Relaxed structures from a DFT study of Mo(NtBu)2(NMe2)2 adsorbed on bare Mo(110)

They can include metastable forms and reference structures, such as a clean host or a free molecule. Learned potentials proposed many of the starting structures, and made any amorphous part.

A slab (C12H30Mo89N4), relaxed in vdW-DF2 with the first 44 atoms held:
135
Lattice="13.3105 0 0 -6.2638 12.1802 0 0 0 31.8308" pbc="T T F"
Mo 6.656 0 5.134
Mo 9.395 0.553 5.134
Mo 12.136 1.107 5.134
Mo 1.566 1.661 5.134
Mo 4.306 2.215 5.134
Mo 7.047 2.768 5.134
Mo 9.787 3.322 5.134
Mo -0.782 3.875 5.134
Mo 1.957 4.43 5.134
Mo 4.698 4.983 5.134
Mo 7.438 5.536 5.134
Mo -3.132 6.09 5.134
Mo -0.391 6.643 5.134
Mo 2.349 7.198 5.134
Mo 5.09 7.751 5.134
Mo 7.829 8.305 5.134
Mo -2.741 8.858 5.134
Mo 0 9.412 5.134
Mo 2.74 9.966 5.134
Mo 5.481 10.52 5.134
Mo -5.09 11.073 5.134
Mo -2.349 11.626 5.134
Mo 0 0 7.417
Mo 2.74 0.553 7.417
Mo 5.481 1.107 7.417
Mo 8.222 1.661 7.417
Mo 10.962 2.215 7.417
Mo 0.391 2.768 7.417
Mo 3.132 3.322 7.417
Mo 5.872 3.875 7.417
Mo 8.613 4.43 7.417
Mo -1.957 4.983 7.417
Mo 0.783 5.536 7.417
Mo 3.523 6.09 7.417
Mo 6.264 6.643 7.417
Mo 9.004 7.198 7.417
Mo -1.566 7.751 7.417
Mo 1.175 8.305 7.417
Mo 3.915 8.858 7.417
Mo 6.656 9.412 7.417
Mo -3.915 9.966 7.417
Mo -1.175 10.52 7.417
Mo 1.566 11.073 7.417
Mo 4.306 11.626 7.417
Mo 6.66 0.011 9.736
Mo 9.405 0.549 9.706
Mo 12.141 1.111 9.709
Mo 1.574 1.659 9.716
Mo 4.315 2.238 9.715
Mo 9.776 3.302 9.725
Mo -0.784 3.88 9.713
Mo 1.952 4.421 9.707
Mo 4.69 5.018 9.665
Mo 7.41 5.525 9.713
Mo 10.143 6.056 9.739
Mo -0.402 6.635 9.703
Mo 2.331 7.198 9.697
Mo 5.104 7.774 9.741
Mo 7.818 8.292 9.733
Mo -2.743 8.859 9.688
Mo -0.011 9.411 9.699
Mo 2.736 9.96 9.706
Mo 5.494 10.534 9.713
Mo -5.091 11.072 9.713
Mo -2.326 11.652 9.723
Mo 7.066 2.773 9.771
Mo 2.784 0.561 11.903
Mo 10.961 2.211 11.887
Mo 0.407 2.755 11.899
Mo 3.13 3.322 11.901
Mo 5.831 3.956 11.914
Mo -1.935 4.971 11.91
Mo 0.779 5.523 11.909
Mo 3.512 6.078 11.858
Mo 9.046 7.171 11.851
Mo -1.546 7.75 11.886
Mo 1.154 8.259 11.886
Mo 3.865 8.867 11.853
Mo -3.904 9.976 11.882
Mo -1.184 10.488 11.892
Mo 1.572 11.021 11.864
Mo 4.341 11.635 11.858
Mo 7.056 12.16 11.915
Mo 8.228 1.612 11.959
Mo 6.195 6.716 12.026
Mo 6.732 9.435 12
Mo 5.507 1.059 12.107
Mo 8.645 4.409 12.246
N 6.437 8.192 13.845
N 6.641 1.183 14.014
Mo 6.804 3.151 14.147
H 4.331 8.575 14.15
H 8.507 7.78 14.235
H 1.66 10.8 14.172
N 8.532 4.152 14.3
H -2.13 5.163 14.445
H -0.843 10.826 14.397
H 10.857 2.678 14.672
C 5.279 8.576 14.707
C 7.61 8.114 14.764
H 2.661 12.078 14.911
C 1.753 11.486 15.03
H 3.286 3.596 15.051
H 5.423 9.578 15.13
C 6.767 0.198 15.188
H 10.025 6.301 15.158
H 7.836 9.094 15.207
C 10.517 5.339 15.301
H 4.455 5.706 15.275
C -0.757 11.483 15.27
H -1.67 12.076 15.337
H 4.133 2.074 15.365
N 5.372 3.799 15.431
C 9.493 4.194 15.469
H 5.142 7.87 15.534
C 10.272 2.858 15.58
C 4.083 3.122 15.649
H 6.198 5.732 15.601
H 7.422 7.406 15.582
H 9.602 2.011 15.722
C 5.271 5.209 15.821
H 1.87 10.833 15.901
H -2.154 5.401 16.187
H -0.695 10.835 16.15
H 10.97 2.894 16.422
C 6.896 0.939 16.549
H 7.787 1.564 16.582
H 3.792 3.191 16.707
H 6.029 1.563 16.757
C 8.706 4.461 16.783
H 8.238 5.448 16.751
H 7.922 3.721 16.946
H 5.065 5.298 16.899
H 6.984 0.2 17.35
H 9.386 4.436 17.637
